Relaxed structures: P63/mmc RhTe(10-10) on P63/mmc Al5C3N(0001)

4 cells of RhTe(10-10) on 10 of Al5C3N(0001), with [0001] along [1-100]; the film is strained by +3.7% and +1.1% in the plane and −2.6% along its normal. The learned potential PET-MAD placed the film on the substrate, for up to three pairs of terminations. DFT then relaxed up to 6 Å on each side of the interface, with the rest of the substrate held and the rest of the film rigid, and the same atoms of each slab alone.

The interface (100 Al, 60 C, 20 N, 32 Rh and 32 Te atoms), relaxed in r2SCAN+rVV10:
244
Lattice="0 5.7543 0 -16.6113 0 0 0 0 48" pbc="T T F"
N -14.948 2.874 7.084
N -11.626 2.874 7.084
N -8.303 2.874 7.084
N -4.981 2.874 7.084
N -1.659 2.874 7.084
N -16.609 5.751 7.084
N -13.287 5.751 7.084
N -9.965 5.751 7.084
N -6.642 5.751 7.084
N -3.32 5.751 7.084
Al -14.949 0.956 7.223
Al -11.627 0.956 7.223
Al -8.304 0.956 7.223
Al -4.982 0.956 7.223
Al -1.66 0.956 7.223
Al -13.288 3.833 7.223
Al -9.965 3.833 7.223
Al -6.643 3.833 7.223
Al -3.321 3.833 7.223
Al 0.002 3.833 7.223
Al -14.949 2.873 9.114
Al -11.627 2.873 9.114
Al -8.304 2.873 9.114
Al -4.982 2.873 9.114
Al -1.66 2.873 9.114
Al -13.288 5.75 9.114
Al -9.965 5.75 9.114
Al -6.643 5.75 9.114
Al -3.321 5.75 9.114
Al 0.001 5.75 9.114
C -14.948 0.955 9.434
C -11.626 0.955 9.434
C -8.303 0.955 9.434
C -4.981 0.955 9.434
C -1.659 0.955 9.434
C -16.609 3.832 9.434
C -13.287 3.832 9.434
C -9.965 3.832 9.434
C -6.642 3.832 9.434
C -3.32 3.832 9.434
Al -14.95 0.959 11.346
Al -11.628 0.959 11.346
Al -8.305 0.959 11.346
Al -4.983 0.959 11.346
Al -1.661 0.959 11.346
Al -13.289 3.836 11.346
Al -9.966 3.836 11.346
Al -6.644 3.836 11.346
Al -3.322 3.836 11.346
Al 0 3.836 11.346
C -13.289 0 12.336
C -9.967 0 12.336
C -6.644 0 12.336
C -3.322 0 12.336
C 0 0 12.336
C -14.95 2.877 12.336
C -11.628 2.877 12.336
C -8.306 2.877 12.336
C -4.983 2.877 12.336
C -1.661 2.877 12.336
Al -13.289 1.918 13.327
Al -9.967 1.918 13.327
Al -6.644 1.918 13.327
Al -3.322 1.918 13.327
Al 0 1.918 13.327
Al -14.95 4.795 13.327
Al -11.628 4.795 13.327
Al -8.306 4.795 13.327
Al -4.983 4.795 13.327
Al -1.661 4.795 13.327
C -13.289 1.918 15.243
C -9.967 1.918 15.243
C -6.644 1.918 15.243
C -3.322 1.918 15.243
C 0 1.918 15.243
C -14.95 4.795 15.243
C -11.628 4.795 15.243
C -8.306 4.795 15.243
C -4.983 4.795 15.243
C -1.661 4.795 15.243
Al -13.289 0 15.535
Al -9.967 0 15.535
Al -6.644 0 15.535
Al -3.322 0 15.535
Al 0 0 15.535
Al -14.95 2.877 15.535
Al -11.628 2.877 15.535
Al -8.306 2.877 15.535
Al -4.983 2.877 15.535
Al -1.661 2.877 15.535
N -13.289 0 17.525
N -9.967 0 17.525
N -6.644 0 17.525
N -3.322 0 17.525
N 0 0 17.525
Al -13.289 1.918 17.525
Al -9.967 1.918 17.525
Al -6.644 1.918 17.525
Al -3.322 1.918 17.525
Al 0 1.918 17.525
N -14.95 2.877 17.525
N -11.628 2.877 17.525
N -8.306 2.877 17.525
N -4.983 2.877 17.525
N -1.661 2.877 17.525
Al -14.95 4.795 17.525
Al -11.628 4.795 17.525
Al -8.306 4.795 17.525
Al -4.983 4.795 17.525
Al -1.661 4.795 17.525
Al -13.289 0 19.515
Al -9.967 0 19.515
Al -6.644 0 19.515
Al -3.322 0 19.515
Al 0 0 19.515
Al -14.95 2.877 19.515
Al -11.628 2.877 19.515
Al -8.306 2.877 19.515
Al -4.983 2.877 19.515
Al -1.661 2.877 19.515
C -13.289 1.918 19.807
C -9.967 1.918 19.807
C -6.644 1.918 19.807
C -3.322 1.918 19.807
C 0 1.918 19.807
C -14.95 4.795 19.807
C -11.628 4.795 19.807
C -8.306 4.795 19.807
C -4.983 4.795 19.807
C -1.661 4.795 19.807
Al -13.289 1.915 21.72
Al -9.963 1.917 21.722
Al -6.643 1.918 21.724
Al -3.325 1.918 21.724
Al -0.004 1.916 21.721
Al -14.956 4.798 21.72
Al -11.622 4.798 21.72
Al -8.297 4.796 21.724
Al -4.984 4.793 21.727
Al -1.671 4.796 21.724
C -13.289 0.005 22.71
C -9.966 0.002 22.712
C -0.001 0.002 22.712
C -14.952 2.877 22.711
C -11.627 2.877 22.711
C -8.304 2.876 22.715
C -4.984 2.874 22.72
C -1.663 2.876 22.715
C -6.645 5.752 22.716
C -3.323 5.752 22.716
Al -14.954 0.961 23.711
Al -11.624 0.961 23.711
Al -8.301 0.96 23.718
Al -4.984 0.957 23.721
Al -1.667 0.961 23.718
Al -13.289 3.845 23.692
Al -9.959 3.837 23.708
Al -6.643 3.825 23.732
Al -3.325 3.825 23.731
Al -0.009 3.838 23.706
C -16.603 3.845 25.638
C -9.976 3.843 25.64
C -13.29 3.857 25.623
C -8.306 0.949 25.653
C -4.984 0.939 25.654
C -14.951 0.969 25.651
C -11.628 0.969 25.651
C -1.662 0.951 25.653
C -6.652 3.823 25.668
C -3.316 3.823 25.667
Al -16.607 0.001 25.907
Al -13.29 0.011 25.898
Al -9.972 0 25.907
Al -14.945 2.889 25.887
Al -11.635 2.889 25.889
Al -6.648 5.74 25.923
Al -3.32 5.74 25.922
Al -8.319 2.871 25.961
Al -4.984 2.863 25.982
Al -1.649 2.872 25.958
Te -13.269 2.544 28.844
Te -9.078 2.557 28.854
Te -4.966 2.56 28.876
Te -0.853 2.557 28.852
Rh -15.338 1.131 29.953
Rh -11.206 1.131 29.954
Rh -7.047 1.141 29.981
Rh -2.883 1.141 29.98
Rh -15.35 3.957 29.958
Rh -11.19 3.958 29.958
Rh -7.036 3.975 29.985
Rh -2.894 3.975 29.985
Te -13.271 5.43 30.834
Te -9.123 5.428 30.846
Te -0.807 5.428 30.845
Te -4.965 5.427 30.86
Te -15.344 2.539 32.142
Te -11.197 2.54 32.143
Te -7.044 2.56 32.161
Te -2.885 2.559 32.161
Rh -13.27 1.101 33.187
Rh -9.124 1.109 33.179
Rh -4.964 1.116 33.175
Rh -0.804 1.109 33.179
Rh -13.271 3.987 33.176
Rh -9.124 3.991 33.178
Rh -4.965 3.995 33.184
Rh -0.806 3.991 33.178
Te -15.347 5.427 34.257
Te -11.194 5.427 34.257
Te -7.041 5.427 34.257
Te -2.888 5.427 34.257
Te -13.27 2.55 35.456
Te -9.117 2.55 35.456
Te -4.964 2.55 35.456
Te -0.812 2.55 35.456
Rh -15.345 1.112 36.572
Rh -11.192 1.112 36.572
Rh -7.039 1.112 36.572
Rh -2.886 1.112 36.572
Rh -15.348 3.986 36.572
Rh -11.195 3.986 36.572
Rh -7.042 3.986 36.572
Rh -2.889 3.986 36.572
Te -13.271 5.426 37.576
Te -9.118 5.426 37.576
Te -4.965 5.426 37.576
Te -0.812 5.426 37.576
Te -15.352 2.548 38.901
Te -11.2 2.548 38.901
Te -7.047 2.548 38.901
Te -2.894 2.548 38.901
Rh -13.27 1.054 39.776
Rh -9.117 1.054 39.776
Rh -4.965 1.054 39.776
Rh -0.812 1.054 39.776
Rh -13.279 4.038 39.774
Rh -9.126 4.038 39.774
Rh -4.973 4.038 39.774
Rh -0.82 4.038 39.774
Te -15.355 5.424 40.948
Te -11.202 5.424 40.948
Te -7.049 5.424 40.948
Te -2.896 5.424 40.948

The strained slab of P63/mmc RhTe(10-10) alone (32 Rh and 32 Te atoms), relaxed in r2SCAN+rVV10:
64
Lattice="0 5.7543 0 -16.6113 0 0 0 0 25.6" pbc="T T F"
Te -13.268 2.547 6.765
Te -9.116 2.547 6.766
Te -4.963 2.547 6.765
Te -0.81 2.547 6.766
Rh -15.347 1.142 7.919
Rh -11.193 1.142 7.919
Rh -7.041 1.142 7.919
Rh -2.888 1.142 7.919
Rh -15.343 3.953 7.919
Rh -11.191 3.952 7.919
Rh -7.037 3.952 7.919
Rh -2.884 3.953 7.919
Te -13.268 5.425 8.789
Te -9.116 5.424 8.789
Te -4.963 5.424 8.789
Te -0.81 5.425 8.789
Te -15.344 2.548 10.096
Te -11.192 2.548 10.096
Te -7.039 2.547 10.096
Te -2.886 2.548 10.096
Rh -13.268 1.107 11.124
Rh -9.115 1.107 11.124
Rh -4.962 1.107 11.124
Rh -0.809 1.107 11.124
Rh -13.268 3.989 11.124
Rh -9.115 3.989 11.124
Rh -4.963 3.989 11.124
Rh -0.81 3.989 11.124
Te -15.344 5.425 12.202
Te -11.191 5.425 12.202
Te -7.038 5.425 12.202
Te -2.885 5.425 12.202
Te -13.267 2.548 13.4
Te -9.114 2.548 13.4
Te -4.962 2.548 13.4
Te -0.809 2.548 13.4
Rh -15.342 1.11 14.516
Rh -11.189 1.11 14.516
Rh -7.036 1.11 14.516
Rh -2.883 1.11 14.516
Rh -15.345 3.984 14.517
Rh -11.192 3.984 14.517
Rh -7.039 3.984 14.517
Rh -2.886 3.984 14.517
Te -13.268 5.424 15.521
Te -9.115 5.424 15.521
Te -4.962 5.424 15.521
Te -0.809 5.424 15.521
Te -15.35 2.546 16.846
Te -11.197 2.546 16.846
Te -7.044 2.546 16.846
Te -2.891 2.546 16.846
Rh -13.268 1.052 17.721
Rh -9.115 1.052 17.721
Rh -4.962 1.052 17.721
Rh -0.809 1.052 17.721
Rh -13.276 4.036 17.718
Rh -9.123 4.036 17.718
Rh -4.97 4.036 17.718
Rh -0.817 4.036 17.718
Te -15.352 5.423 18.893
Te -11.199 5.423 18.893
Te -7.046 5.423 18.893
Te -2.893 5.423 18.893

The interface (100 Al, 60 C, 20 N, 32 Rh and 32 Te atoms), relaxed in r2SCAN+rVV10:
244
Lattice="0 5.7543 0 -16.6113 0 0 0 0 48" pbc="T T F"
Al -14.951 2.876 7.015
Al -11.629 2.876 7.015
Al -8.306 2.876 7.015
Al -4.984 2.876 7.015
Al -1.662 2.876 7.015
Al -13.29 5.753 7.015
Al -9.967 5.753 7.015
Al -6.645 5.753 7.015
Al -3.323 5.753 7.015
Al -0.001 5.753 7.015
C -13.29 1.917 7.258
C -9.967 1.917 7.258
C -6.645 1.917 7.258
C -3.323 1.917 7.258
C 0 1.917 7.258
C -14.951 4.794 7.258
C -11.628 4.794 7.258
C -8.306 4.794 7.258
C -4.984 4.794 7.258
C -1.662 4.794 7.258
Al -16.608 1.916 9.2
Al -13.286 1.916 9.2
Al -9.963 1.916 9.2
Al -6.641 1.916 9.2
Al -3.319 1.916 9.2
Al -14.947 4.793 9.2
Al -11.624 4.793 9.2
Al -8.302 4.793 9.2
Al -4.98 4.793 9.2
Al -1.658 4.793 9.2
C -14.949 2.875 10.207
C -11.627 2.875 10.207
C -8.305 2.875 10.207
C -4.983 2.875 10.207
C -1.66 2.875 10.207
C -13.288 5.753 10.207
C -9.966 5.753 10.207
C -6.644 5.753 10.207
C -3.321 5.753 10.207
C 0.001 5.753 10.207
Al -14.95 0.958 11.192
Al -11.627 0.958 11.192
Al -8.305 0.958 11.192
Al -4.983 0.958 11.192
Al -1.661 0.958 11.192
Al -13.289 3.835 11.192
Al -9.966 3.835 11.192
Al -6.644 3.835 11.192
Al -3.322 3.835 11.192
Al 0 3.835 11.192
C -14.95 0.959 13.105
C -11.628 0.959 13.105
C -8.306 0.959 13.105
C -4.983 0.959 13.105
C -1.661 0.959 13.105
C -13.289 3.836 13.105
C -9.967 3.836 13.105
C -6.644 3.836 13.105
C -3.322 3.836 13.105
C 0 3.836 13.105
Al -13.289 0 13.397
Al -9.967 0 13.397
Al -6.644 0 13.397
Al -3.322 0 13.397
Al 0 0 13.397
Al -14.95 2.877 13.397
Al -11.628 2.877 13.397
Al -8.306 2.877 13.397
Al -4.983 2.877 13.397
Al -1.661 2.877 13.397
N -13.289 0 15.388
N -9.967 0 15.388
N -6.644 0 15.388
N -3.322 0 15.388
N 0 0 15.388
Al -14.95 0.959 15.388
Al -11.628 0.959 15.388
Al -8.306 0.959 15.388
Al -4.983 0.959 15.388
Al -1.661 0.959 15.388
N -14.95 2.877 15.388
N -11.628 2.877 15.388
N -8.306 2.877 15.388
N -4.983 2.877 15.388
N -1.661 2.877 15.388
Al -13.289 3.836 15.388
Al -9.967 3.836 15.388
Al -6.644 3.836 15.388
Al -3.322 3.836 15.388
Al 0 3.836 15.388
Al -13.289 0 17.378
Al -9.967 0 17.378
Al -6.644 0 17.378
Al -3.322 0 17.378
Al 0 0 17.378
Al -14.95 2.877 17.378
Al -11.628 2.877 17.378
Al -8.306 2.877 17.378
Al -4.983 2.877 17.378
Al -1.661 2.877 17.378
C -14.95 0.959 17.67
C -11.628 0.959 17.67
C -8.306 0.959 17.67
C -4.983 0.959 17.67
C -1.661 0.959 17.67
C -13.289 3.836 17.67
C -9.967 3.836 17.67
C -6.644 3.836 17.67
C -3.322 3.836 17.67
C 0 3.836 17.67
Al -14.95 0.959 19.585
Al -11.628 0.959 19.585
Al -8.306 0.959 19.585
Al -4.983 0.959 19.585
Al -1.661 0.959 19.585
Al -13.289 3.836 19.585
Al -9.967 3.836 19.585
Al -6.644 3.836 19.585
Al -3.322 3.836 19.585
Al 0 3.836 19.585
C -13.289 0 20.577
C -9.967 0 20.577
C -6.644 0 20.577
C -3.322 0 20.577
C 0 0 20.577
C -14.95 2.877 20.577
C -11.628 2.877 20.577
C -8.306 2.877 20.577
C -4.983 2.877 20.577
C -1.661 2.877 20.577
Al -13.287 1.92 21.568
Al -9.963 1.918 21.574
Al -6.644 1.916 21.578
Al -3.326 1.917 21.576
Al -0.003 1.92 21.569
Al -14.951 4.801 21.567
Al -11.625 4.798 21.57
Al -8.303 4.792 21.577
Al -4.985 4.791 21.578
Al -1.665 4.797 21.571
C -13.289 1.925 23.479
C -9.966 1.918 23.487
C -6.644 1.913 23.491
C -3.322 1.916 23.488
C 0 1.924 23.48
C -14.95 4.807 23.478
C -11.627 4.802 23.481
C -8.305 4.79 23.49
C -4.984 4.788 23.492
C -1.662 4.799 23.483
Al -13.287 0.006 23.788
Al -9.963 0.001 23.799
Al -3.326 0 23.802
Al -0.003 0.005 23.79
Al -14.951 2.889 23.78
Al -11.624 2.883 23.789
Al -8.301 2.869 23.81
Al -4.986 2.867 23.813
Al -1.666 2.88 23.794
Al -6.644 5.753 23.809
Al -16.605 1.927 25.672
Al -13.293 1.929 25.667
Al -9.976 1.918 25.707
Al -3.313 1.915 25.723
Al -14.949 4.809 25.682
Al -11.633 4.802 25.686
Al -8.31 4.788 25.699
Al -4.98 4.785 25.701
Al -1.655 4.799 25.689
N -13.29 0.013 25.814
N 0.001 0.009 25.814
Al -6.646 1.91 25.754
N -14.948 2.895 25.793
N -11.639 2.889 25.801
N -8.316 2.874 25.825
N -4.977 2.871 25.829
N -1.647 2.886 25.806
N -9.969 5.75 25.816
N -6.644 5.736 25.82
N -3.321 5.745 25.817
Te -15.057 1.645 28.908
Te -10.878 1.655 28.904
Te -6.743 1.668 28.901
Te -2.619 1.66 28.902
Rh -12.981 0.242 30.02
Rh -8.829 0.25 30.029
Rh -0.515 0.244 30.021
Rh -4.669 0.252 30.031
Rh -12.973 3.062 30.023
Rh -8.819 3.072 30.03
Rh -4.674 3.075 30.032
Rh -0.523 3.064 30.023
Te -15.054 4.535 30.893
Te -10.899 4.535 30.896
Te -6.748 4.534 30.903
Te -2.596 4.535 30.898
Te -12.978 1.649 32.203
Te -8.825 1.662 32.208
Te -4.671 1.664 32.209
Te -0.518 1.652 32.203
Rh -15.053 0.21 33.238
Rh -10.903 0.214 33.234
Rh -6.748 0.221 33.228
Rh -2.592 0.216 33.232
Rh -15.053 3.095 33.233
Rh -10.904 3.098 33.233
Rh -6.749 3.102 33.233
Rh -2.593 3.099 33.233
Te -12.977 4.534 34.31
Te -8.825 4.534 34.31
Te -4.672 4.534 34.31
Te -0.519 4.534 34.31
Te -15.053 1.657 35.508
Te -10.901 1.657 35.508
Te -6.748 1.657 35.508
Te -2.595 1.657 35.508
Rh -12.975 0.219 36.625
Rh -8.822 0.219 36.625
Rh -4.67 0.219 36.625
Rh -0.517 0.219 36.625
Rh -12.978 3.093 36.625
Rh -8.825 3.093 36.625
Rh -4.673 3.093 36.625
Rh -0.52 3.093 36.625
Te -15.054 4.533 37.629
Te -10.901 4.533 37.629
Te -6.748 4.533 37.629
Te -2.596 4.533 37.629
Te -12.983 1.655 38.954
Te -8.83 1.655 38.954
Te -4.677 1.655 38.954
Te -0.524 1.655 38.954
Rh -15.054 0.16 39.829
Rh -10.901 0.16 39.829
Rh -6.748 0.16 39.829
Rh -2.595 0.16 39.829
Rh -15.062 3.145 39.827
Rh -10.909 3.145 39.827
Rh -6.756 3.145 39.827
Rh -2.603 3.145 39.827
Te -12.985 4.531 41.001
Te -8.832 4.531 41.001
Te -4.679 4.531 41.001
Te -0.527 4.531 41.001
